Relaxed structures: P4mm PbTiO3(100) on Pm-3m RbGeI3(110)

6 cells of PbTiO3(100) on 2 of RbGeI3(110), with [001] along [1-10]; the film is strained by −0.3% and −0.3% in the plane and +0.4% along its normal. The learned potential PET-MAD placed the film on the substrate, for up to three pairs of terminations. DFT then relaxed up to 6 Å on each side of the interface, with the rest of the substrate held and the rest of the film rigid, and the same atoms of each slab alone.

The interface (12 Ge, 36 I, 90 O, 30 Pb, 12 Rb and 30 Ti atoms), relaxed in r2SCAN+rVV10:
210
Lattice="0 8.2391 0 -11.6519 0 0 0 0 57.6" pbc="T T F"
I -8.716 2.89 6.603
I -2.89 2.89 6.603
Ge -8.691 0.575 8.015
Ge -2.865 0.575 8.015
I -5.855 0.082 8.055
I -0.029 0.082 8.055
Rb -11.645 4.063 8.688
Rb -5.819 4.063 8.688
I -8.743 5.958 10.164
I -2.917 5.958 10.164
I -8.732 1.713 10.545
I -2.906 1.713 10.545
Rb -5.826 0 12.391
Rb 0 0 12.391
Ge -8.739 4.12 12.391
I -5.826 4.12 12.391
Ge -2.913 4.12 12.391
I 0 4.12 12.391
I -8.739 2.06 14.451
I -2.913 2.06 14.451
I -8.739 6.179 14.451
I -2.913 6.179 14.451
Ge -8.739 0 16.511
I -5.826 0 16.511
Ge -2.913 0 16.511
I 0 0 16.511
Rb -5.826 4.12 16.511
Rb 0 4.12 16.511
I -8.739 2.06 18.571
I -2.913 2.06 18.571
I -8.739 6.179 18.571
I -2.913 6.179 18.571
Rb -5.826 0 20.63
Rb 0 0 20.63
Ge -8.739 4.12 20.63
I -5.826 4.12 20.63
Ge -2.913 4.12 20.63
I 0 4.12 20.63
I -8.739 2.06 22.69
I -2.913 2.06 22.69
I -8.739 6.179 22.69
I -2.913 6.179 22.69
Ge -8.739 0 24.75
I -5.826 0 24.75
Ge -2.913 0 24.75
I 0 0 24.75
Rb -5.826 4.12 24.75
Rb 0 4.12 24.75
I -8.778 5.78 26.598
I -2.875 5.782 26.621
I -8.691 1.824 26.989
I -3.045 1.827 26.986
Rb -0.068 0.204 28.385
Rb -5.858 8.132 28.611
Ge -8.765 4.706 29.149
Ge -2.865 4.659 29.159
I -0.133 3.999 29.35
I -5.968 4.387 29.425
I -9.024 7.093 30.389
I -2.686 7.011 30.455
Pb -8.018 1.226 33.426
Pb -4.134 1.237 33.44
O -6.076 3.923 33.432
O -9.945 3.951 33.403
O -2.203 3.955 33.397
Pb -0.241 5.325 33.369
Pb -4.159 5.351 33.437
O -9.97 8.082 33.428
O -6.074 8.065 33.405
O -2.186 8.093 33.435
Pb -0.248 1.247 33.452
Pb -7.988 5.358 33.455
O -9.975 1.825 35.273
O -6.069 1.801 35.277
O -2.182 1.832 35.276
Ti -9.958 3.611 35.261
Ti -6.075 3.585 35.279
Ti -2.191 3.617 35.258
O -8.016 3.933 35.326
O -4.134 3.942 35.318
O -0.249 3.969 35.282
O -9.947 5.935 35.278
O -6.079 5.94 35.281
O -2.203 5.935 35.275
Ti -9.963 7.718 35.274
Ti -6.075 7.728 35.27
Ti -2.189 7.717 35.277
O -8.017 8.086 35.297
O -4.135 8.083 35.302
O -0.25 8.075 35.315
Pb -8.021 1.392 37.299
Pb -4.13 1.394 37.3
Pb -0.249 1.398 37.298
O -9.969 3.931 37.276
O -6.073 3.929 37.281
O -2.184 3.933 37.275
Pb -8.019 5.507 37.299
Pb -4.131 5.508 37.297
Pb -0.249 5.506 37.29
O -6.077 8.049 37.274
O -9.955 8.053 37.276
O -2.195 8.053 37.276
O -9.959 1.831 39.214
O -6.075 1.831 39.214
O -2.191 1.831 39.214
Ti -9.959 3.62 39.214
Ti -6.075 3.62 39.214
Ti -2.192 3.62 39.214
O -8.017 3.928 39.213
O -4.133 3.928 39.213
O -0.249 3.928 39.213
O -9.959 5.95 39.214
O -6.075 5.95 39.214
O -2.191 5.95 39.214
Ti -9.959 7.739 39.214
Ti -6.075 7.739 39.214
Ti -2.192 7.739 39.214
O -8.017 8.048 39.213
O -4.133 8.048 39.213
O -0.249 8.048 39.213
Pb -8.017 1.411 41.169
Pb -4.133 1.411 41.169
Pb -0.249 1.411 41.169
O -9.959 3.92 41.169
O -6.075 3.92 41.169
O -2.192 3.92 41.169
Pb -8.017 5.531 41.169
Pb -4.133 5.531 41.169
Pb -0.249 5.531 41.169
O -9.959 8.039 41.169
O -6.075 8.039 41.169
O -2.192 8.039 41.169
O -9.959 1.831 43.125
O -6.075 1.831 43.125
O -2.191 1.831 43.125
Ti -9.959 3.62 43.125
Ti -6.075 3.62 43.125
Ti -2.192 3.62 43.125
O -8.017 3.928 43.125
O -4.133 3.928 43.125
O -0.249 3.928 43.125
O -9.959 5.95 43.125
O -6.075 5.95 43.125
O -2.191 5.95 43.125
Ti -9.959 7.739 43.125
Ti -6.075 7.739 43.125
Ti -2.192 7.739 43.125
O -8.017 8.048 43.125
O -4.133 8.048 43.125
O -0.249 8.048 43.125
Pb -8.017 1.411 45.081
Pb -4.133 1.411 45.081
Pb -0.249 1.411 45.081
O -9.959 3.92 45.081
O -6.075 3.92 45.081
O -2.192 3.92 45.081
Pb -8.017 5.531 45.081
Pb -4.133 5.531 45.081
Pb -0.249 5.531 45.081
O -9.959 8.039 45.081
O -6.075 8.039 45.081
O -2.192 8.039 45.081
O -9.961 1.844 47.018
O -6.077 1.844 47.018
O -2.193 1.844 47.018
Ti -9.965 3.612 46.998
Ti -6.081 3.612 46.998
Ti -2.197 3.612 46.998
O -8.017 3.93 47.021
O -4.133 3.93 47.021
O -0.249 3.93 47.021
O -9.961 5.964 47.018
O -6.077 5.964 47.018
O -2.193 5.964 47.018
Ti -9.965 7.731 46.998
Ti -6.081 7.731 46.998
Ti -2.197 7.731 46.998
O -8.017 8.05 47.021
O -4.133 8.05 47.021
O -0.249 8.05 47.021
O -9.96 3.889 48.988
O -6.076 3.889 48.988
O -2.192 3.889 48.988
O -9.96 8.009 48.988
O -6.076 8.009 48.988
O -2.192 8.009 48.988
Pb -8.018 1.472 49.131
Pb -4.133 1.472 49.131
Pb -0.249 1.472 49.131
Pb -8.018 5.591 49.131
Pb -4.133 5.591 49.131
Pb -0.249 5.591 49.131
Ti -9.961 3.621 50.801
Ti -6.077 3.621 50.801
Ti -2.193 3.621 50.801
Ti -9.961 7.741 50.801
Ti -6.077 7.741 50.801
Ti -2.193 7.741 50.801
O -9.959 1.85 50.88
O -6.075 1.85 50.88
O -2.191 1.85 50.88
O -9.959 5.97 50.88
O -6.075 5.97 50.88
O -2.191 5.97 50.88
O -8.015 3.892 50.993
O -4.131 3.892 50.993
O -0.247 3.892 50.993
O -8.015 8.011 50.993
O -4.131 8.011 50.993
O -0.247 8.011 50.993

The strained slab of P4mm PbTiO3(100) alone (90 O, 30 Pb and 30 Ti atoms), relaxed in r2SCAN+rVV10:
150
Lattice="0 8.2391 0 -11.6519 0 0 0 0 30.72" pbc="T T F"
Pb -8.018 1.227 6.588
Pb -4.132 1.227 6.587
Pb -0.25 1.227 6.585
O -9.958 3.952 6.573
O -6.077 3.951 6.572
O -2.194 3.952 6.573
Pb -8.017 5.346 6.586
Pb -4.136 5.346 6.587
Pb -0.251 5.346 6.588
O -9.962 8.07 6.572
O -6.075 8.071 6.573
O -2.19 8.07 6.572
O -9.954 1.821 8.432
O -6.079 1.822 8.432
O -2.197 1.821 8.432
Ti -9.959 3.605 8.424
Ti -6.076 3.606 8.425
Ti -2.192 3.605 8.425
O -9.967 5.941 8.432
O -6.074 5.941 8.432
O -2.187 5.941 8.432
Ti -9.96 7.725 8.425
Ti -6.076 7.724 8.425
Ti -2.191 7.726 8.425
O -8.018 3.965 8.461
O -4.135 3.962 8.46
O -0.25 3.955 8.459
O -8.018 8.076 8.459
O -4.133 8.079 8.46
O -0.25 8.085 8.461
O -9.959 3.935 10.432
O -6.076 3.936 10.431
O -2.192 3.935 10.431
O -9.96 8.055 10.432
O -6.076 8.054 10.431
O -2.192 8.055 10.431
Pb -8.017 1.393 10.456
Pb -4.133 1.393 10.457
Pb -0.249 1.393 10.458
Pb -8.017 5.513 10.457
Pb -4.133 5.513 10.457
Pb -0.249 5.512 10.456
O -9.959 1.833 12.37
O -6.075 1.833 12.37
O -2.191 1.833 12.37
Ti -9.959 3.621 12.37
Ti -6.075 3.621 12.37
Ti -2.191 3.621 12.37
O -8.017 3.93 12.37
O -4.133 3.93 12.37
O -0.249 3.93 12.37
O -9.959 5.952 12.37
O -6.075 5.952 12.37
O -2.191 5.952 12.37
Ti -9.959 7.741 12.37
Ti -6.075 7.741 12.37
Ti -2.191 7.741 12.37
O -8.017 8.049 12.37
O -4.133 8.049 12.37
O -0.249 8.049 12.37
Pb -8.017 1.413 14.326
Pb -4.133 1.413 14.326
Pb -0.249 1.413 14.326
O -9.959 3.921 14.326
O -6.075 3.921 14.326
O -2.191 3.921 14.326
Pb -8.017 5.533 14.326
Pb -4.133 5.533 14.326
Pb -0.249 5.533 14.326
O -9.959 8.041 14.326
O -6.075 8.041 14.326
O -2.191 8.041 14.326
O -9.959 1.833 16.281
O -6.075 1.833 16.281
O -2.191 1.833 16.281
Ti -9.959 3.621 16.281
Ti -6.075 3.621 16.281
Ti -2.191 3.621 16.281
O -8.017 3.93 16.281
O -4.133 3.93 16.281
O -0.249 3.93 16.281
O -9.959 5.952 16.281
O -6.075 5.952 16.281
O -2.191 5.952 16.281
Ti -9.959 7.741 16.281
Ti -6.075 7.741 16.281
Ti -2.191 7.741 16.281
O -8.017 8.049 16.281
O -4.133 8.049 16.281
O -0.249 8.049 16.281
Pb -8.017 1.413 18.237
Pb -4.133 1.413 18.237
Pb -0.249 1.413 18.237
O -9.959 3.921 18.237
O -6.075 3.921 18.237
O -2.191 3.921 18.237
Pb -8.017 5.533 18.237
Pb -4.133 5.533 18.237
Pb -0.249 5.533 18.237
O -9.959 8.041 18.237
O -6.075 8.041 18.237
O -2.191 8.041 18.237
O -9.96 1.846 20.174
O -6.077 1.846 20.174
O -2.193 1.846 20.174
Ti -9.965 3.614 20.154
Ti -6.081 3.614 20.154
Ti -2.197 3.614 20.154
O -8.016 3.932 20.177
O -4.133 3.932 20.177
O -0.248 3.932 20.177
O -9.96 5.966 20.174
O -6.077 5.966 20.174
O -2.193 5.966 20.174
Ti -9.965 7.733 20.154
Ti -6.081 7.733 20.154
Ti -2.197 7.733 20.154
O -8.016 8.052 20.177
O -4.133 8.052 20.177
O -0.248 8.052 20.177
O -9.96 3.891 22.144
O -6.076 3.891 22.144
O -2.192 3.891 22.144
O -9.96 8.011 22.144
O -6.076 8.011 22.144
O -2.192 8.011 22.144
Pb -8.017 1.473 22.287
Pb -4.133 1.473 22.287
Pb -0.249 1.473 22.287
Pb -8.017 5.593 22.287
Pb -4.133 5.593 22.287
Pb -0.249 5.593 22.287
O -9.959 1.852 24.036
O -6.075 1.852 24.036
O -2.191 1.852 24.036
Ti -9.961 3.623 23.957
Ti -6.077 3.623 23.957
Ti -2.193 3.623 23.957
O -9.959 5.971 24.036
O -6.075 5.971 24.036
O -2.191 5.971 24.036
Ti -9.961 7.742 23.957
Ti -6.077 7.742 23.957
Ti -2.193 7.742 23.957
O -8.014 3.893 24.15
O -4.13 3.893 24.15
O -0.247 3.893 24.15
O -8.014 8.013 24.15
O -4.13 8.013 24.15
O -0.247 8.013 24.15

The interface (12 Ge, 36 I, 90 O, 30 Pb, 12 Rb and 30 Ti atoms), relaxed in r2SCAN+rVV10:
210
Lattice="0 8.2391 0 -11.6519 0 0 0 0 57.6" pbc="T T F"
I -8.716 2.89 6.836
I -2.89 2.89 6.836
Ge -8.691 0.575 8.248
Ge -2.865 0.575 8.248
I -5.855 0.082 8.288
I -0.029 0.082 8.288
Rb -11.645 4.063 8.921
Rb -5.819 4.063 8.921
I -8.743 5.958 10.397
I -2.917 5.958 10.397
I -8.732 1.713 10.777
I -2.906 1.713 10.777
Rb -5.826 0 12.624
Rb 0 0 12.624
Ge -8.739 4.12 12.624
I -5.826 4.12 12.624
Ge -2.913 4.12 12.624
I 0 4.12 12.624
I -8.739 2.06 14.684
I -2.913 2.06 14.684
I -8.739 6.179 14.684
I -2.913 6.179 14.684
Ge -8.739 0 16.744
I -5.826 0 16.744
Ge -2.913 0 16.744
I 0 0 16.744
Rb -5.826 4.12 16.744
Rb 0 4.12 16.744
I -8.739 2.06 18.803
I -2.913 2.06 18.803
I -8.739 6.179 18.803
I -2.913 6.179 18.803
Rb -5.826 0 20.863
Rb 0 0 20.863
Ge -8.739 4.12 20.863
I -5.826 4.12 20.863
Ge -2.913 4.12 20.863
I 0 4.12 20.863
I -8.739 2.06 22.923
I -2.913 2.06 22.923
I -8.739 6.179 22.923
I -2.913 6.179 22.923
Ge -8.739 0 24.983
I -5.826 0 24.983
Ge -2.913 0 24.983
I 0 0 24.983
Rb -5.826 4.12 24.983
Rb 0 4.12 24.983
I -8.809 5.816 26.838
I -2.824 5.817 26.836
I -8.806 1.941 27.116
I -2.826 1.937 27.118
Rb -5.83 0.596 28.674
Rb -11.638 0.357 28.878
I -5.746 4.298 29.39
Ge -8.748 4.833 29.424
Ge -2.978 4.848 29.421
I -11.561 4.418 29.656
I -8.528 7.334 30.422
I -3.123 7.358 30.401
O -9.604 2.968 33.074
O -5.718 2.951 33.114
O -1.827 2.968 33.08
O -11.542 5.098 33.238
O -7.67 5.057 33.197
O -3.771 5.051 33.193
O -5.72 7.088 33.199
O -11.546 0.8 33.25
O -7.664 0.83 33.302
O -3.77 0.836 33.314
Ti -11.54 3.34 33.314
Ti -7.651 3.309 33.332
Ti -3.777 3.305 33.333
O -9.617 7.08 33.418
O -1.835 7.076 33.378
Ti -11.529 7.237 33.45
Ti -7.606 7.266 33.369
Ti -3.773 7.274 33.371
Pb -9.602 1.216 34.807
Pb -1.81 1.231 34.825
Pb -5.711 1.257 34.899
O -11.543 3.033 35.11
O -7.662 3.039 35.131
O -3.771 3.039 35.133
Pb -9.568 5.389 35.226
Pb -1.851 5.385 35.234
O -7.596 7.034 35.215
O -3.829 7.032 35.216
Pb -5.706 5.375 35.261
O -11.562 7.056 35.264
O -7.649 0.93 37.145
O -3.78 0.931 37.144
O -5.716 2.952 37.134
O -11.543 5.003 37.148
O -7.649 5.005 37.143
O -3.781 5.004 37.143
O -9.592 7.063 37.141
O -11.542 0.935 37.164
O -9.599 2.961 37.155
O -1.832 2.959 37.15
Ti -11.536 3.219 37.157
Ti -7.662 3.216 37.164
Ti -3.764 3.214 37.166
O -5.714 7.049 37.172
O -1.842 7.061 37.151
Ti -11.54 7.417 37.194
Ti -7.654 7.409 37.179
Ti -3.773 7.41 37.18
Pb -9.599 1.339 39.093
Pb -5.715 1.339 39.093
Pb -1.831 1.339 39.093
O -11.541 2.951 39.093
O -7.657 2.951 39.093
O -3.773 2.951 39.093
Pb -9.599 5.459 39.093
Pb -5.715 5.459 39.093
Pb -1.831 5.459 39.093
O -11.541 7.071 39.093
O -7.657 7.071 39.093
O -3.773 7.071 39.093
O -11.541 0.92 41.049
O -7.657 0.92 41.049
O -3.773 0.92 41.049
O -9.599 2.942 41.049
O -5.715 2.942 41.049
O -1.831 2.942 41.049
Ti -11.541 3.251 41.049
Ti -7.657 3.251 41.049
Ti -3.773 3.251 41.049
O -11.541 5.04 41.049
O -7.657 5.04 41.049
O -3.773 5.04 41.049
O -9.599 7.062 41.049
O -5.715 7.062 41.049
O -1.831 7.062 41.049
Ti -11.541 7.37 41.049
Ti -7.657 7.37 41.049
Ti -3.773 7.37 41.049
Pb -9.599 1.339 43.005
Pb -5.715 1.339 43.005
Pb -1.831 1.339 43.005
O -11.541 2.951 43.005
O -7.657 2.951 43.005
O -3.773 2.951 43.005
Pb -9.599 5.459 43.005
Pb -5.715 5.459 43.005
Pb -1.831 5.459 43.005
O -11.541 7.071 43.005
O -7.657 7.071 43.005
O -3.773 7.071 43.005
O -11.541 0.92 44.961
O -7.657 0.92 44.961
O -3.773 0.92 44.961
O -9.599 2.942 44.96
O -5.715 2.942 44.96
O -1.831 2.942 44.96
Ti -11.541 3.251 44.961
Ti -7.657 3.251 44.961
Ti -3.773 3.251 44.961
O -11.541 5.04 44.961
O -7.657 5.04 44.961
O -3.773 5.04 44.961
O -9.599 7.062 44.96
O -5.715 7.062 44.96
O -1.831 7.062 44.96
Ti -11.541 7.37 44.961
Ti -7.657 7.37 44.961
Ti -3.773 7.37 44.961
Pb -9.591 1.366 46.874
Pb -5.707 1.366 46.874
Pb -1.823 1.366 46.874
O -11.545 2.932 46.898
O -7.661 2.932 46.898
O -3.777 2.932 46.898
Pb -9.591 5.485 46.874
Pb -5.707 5.485 46.874
Pb -1.823 5.485 46.874
O -11.545 7.051 46.898
O -7.661 7.051 46.898
O -3.777 7.051 46.898
O -11.547 0.925 48.894
O -7.663 0.925 48.894
O -3.78 0.925 48.894
O -9.601 2.906 48.875
O -5.718 2.906 48.875
O -1.834 2.906 48.875
Ti -11.537 3.268 48.907
Ti -7.654 3.268 48.907
Ti -3.77 3.268 48.907
O -11.547 5.044 48.894
O -7.663 5.044 48.894
O -3.78 5.044 48.894
O -9.601 7.026 48.875
O -5.718 7.026 48.875
O -1.834 7.026 48.875
Ti -11.537 7.388 48.907
Ti -7.654 7.388 48.907
Ti -3.77 7.388 48.907
Pb -9.59 1.525 50.748
Pb -5.706 1.525 50.748
Pb -1.822 1.525 50.748
Pb -9.59 5.645 50.748
Pb -5.706 5.645 50.748
Pb -1.822 5.645 50.748
O -11.544 2.909 50.758
O -7.66 2.909 50.758
O -3.776 2.909 50.758
O -11.544 7.029 50.758
O -7.66 7.029 50.758
O -3.776 7.029 50.758

The strained slab of P4mm PbTiO3(100) alone (90 O, 30 Pb and 30 Ti atoms), relaxed in r2SCAN+rVV10:
150
Lattice="0 8.2391 0 -11.6519 0 0 0 0 30.72" pbc="T T F"
O -9.587 2.973 6.561
O -5.703 2.974 6.56
O -1.819 2.973 6.56
O -11.528 0.833 6.742
O -7.645 0.833 6.743
O -3.761 0.832 6.742
O -11.528 5.071 6.657
O -7.644 5.072 6.654
O -3.76 5.072 6.654
O -9.586 7.089 6.673
O -5.702 7.088 6.673
O -1.818 7.089 6.673
Ti -11.532 3.321 6.768
Ti -7.648 3.322 6.768
Ti -3.764 3.323 6.768
Ti -11.542 7.268 6.825
Ti -7.658 7.267 6.825
Ti -3.774 7.266 6.825
Pb -9.593 1.237 8.267
Pb -5.709 1.237 8.266
Pb -1.826 1.237 8.267
O -11.53 3.049 8.57
O -7.646 3.05 8.57
O -3.763 3.05 8.57
O -11.532 7.051 8.646
O -7.648 7.05 8.645
O -3.764 7.05 8.645
Pb -9.594 5.376 8.654
Pb -5.71 5.375 8.658
Pb -1.825 5.376 8.655
O -11.533 0.934 10.589
O -7.648 0.934 10.588
O -3.766 0.934 10.588
O -9.591 2.969 10.584
O -5.707 2.968 10.584
O -1.823 2.97 10.585
Ti -11.531 3.226 10.592
Ti -7.647 3.226 10.592
Ti -3.763 3.226 10.592
O -11.533 5.015 10.57
O -7.649 5.015 10.571
O -3.764 5.015 10.571
O -9.591 7.062 10.58
O -5.707 7.062 10.58
O -1.823 7.061 10.58
Ti -11.533 7.415 10.615
Ti -7.65 7.415 10.615
Ti -3.765 7.415 10.615
Pb -9.59 1.345 12.523
Pb -5.706 1.345 12.523
Pb -1.822 1.345 12.523
O -11.532 2.957 12.523
O -7.648 2.957 12.523
O -3.764 2.957 12.523
Pb -9.59 5.465 12.523
Pb -5.706 5.465 12.523
Pb -1.822 5.465 12.523
O -11.532 7.077 12.523
O -7.648 7.077 12.523
O -3.764 7.077 12.523
O -11.532 0.926 14.479
O -7.648 0.926 14.479
O -3.764 0.926 14.479
O -9.59 2.948 14.479
O -5.706 2.948 14.479
O -1.822 2.948 14.479
Ti -11.532 3.257 14.479
Ti -7.648 3.257 14.479
Ti -3.764 3.257 14.479
O -11.532 5.046 14.479
O -7.648 5.046 14.479
O -3.764 5.046 14.479
O -9.59 7.068 14.479
O -5.706 7.068 14.479
O -1.822 7.068 14.479
Ti -11.532 7.377 14.479
Ti -7.648 7.377 14.479
Ti -3.764 7.377 14.479
Pb -9.59 1.345 16.435
Pb -5.706 1.345 16.435
Pb -1.822 1.345 16.435
O -11.532 2.957 16.435
O -7.648 2.957 16.435
O -3.764 2.957 16.435
Pb -9.59 5.465 16.435
Pb -5.706 5.465 16.435
Pb -1.822 5.465 16.435
O -11.532 7.077 16.435
O -7.648 7.077 16.435
O -3.764 7.077 16.435
O -11.532 0.926 18.391
O -7.648 0.926 18.391
O -3.764 0.926 18.391
O -9.59 2.948 18.391
O -5.706 2.948 18.391
O -1.822 2.948 18.391
Ti -11.532 3.257 18.391
Ti -7.648 3.257 18.391
Ti -3.764 3.257 18.391
O -11.532 5.046 18.391
O -7.648 5.046 18.391
O -3.764 5.046 18.391
O -9.59 7.068 18.391
O -5.706 7.068 18.391
O -1.822 7.068 18.391
Ti -11.532 7.377 18.391
Ti -7.648 7.377 18.391
Ti -3.764 7.377 18.391
Pb -9.582 1.372 20.305
Pb -5.698 1.372 20.305
Pb -1.814 1.372 20.305
O -11.536 2.938 20.328
O -7.652 2.938 20.328
O -3.768 2.938 20.328
Pb -9.582 5.491 20.305
Pb -5.698 5.491 20.305
Pb -1.814 5.491 20.305
O -11.536 7.057 20.328
O -7.652 7.057 20.328
O -3.768 7.057 20.328
O -11.538 0.931 22.324
O -7.654 0.931 22.324
O -3.771 0.931 22.324
O -9.592 2.912 22.305
O -5.708 2.912 22.305
O -1.825 2.912 22.305
Ti -11.528 3.274 22.337
Ti -7.644 3.274 22.337
Ti -3.76 3.274 22.337
O -11.538 5.05 22.324
O -7.654 5.05 22.324
O -3.771 5.05 22.324
O -9.592 7.032 22.305
O -5.708 7.032 22.305
O -1.825 7.032 22.305
Ti -11.528 7.394 22.337
Ti -7.644 7.394 22.337
Ti -3.76 7.394 22.337
Pb -9.581 1.531 24.178
Pb -5.697 1.531 24.178
Pb -1.813 1.531 24.178
O -11.535 2.915 24.189
O -7.651 2.915 24.189
O -3.767 2.915 24.189
Pb -9.581 5.651 24.178
Pb -5.697 5.651 24.178
Pb -1.813 5.651 24.178
O -11.535 7.035 24.189
O -7.651 7.035 24.189
O -3.767 7.035 24.189
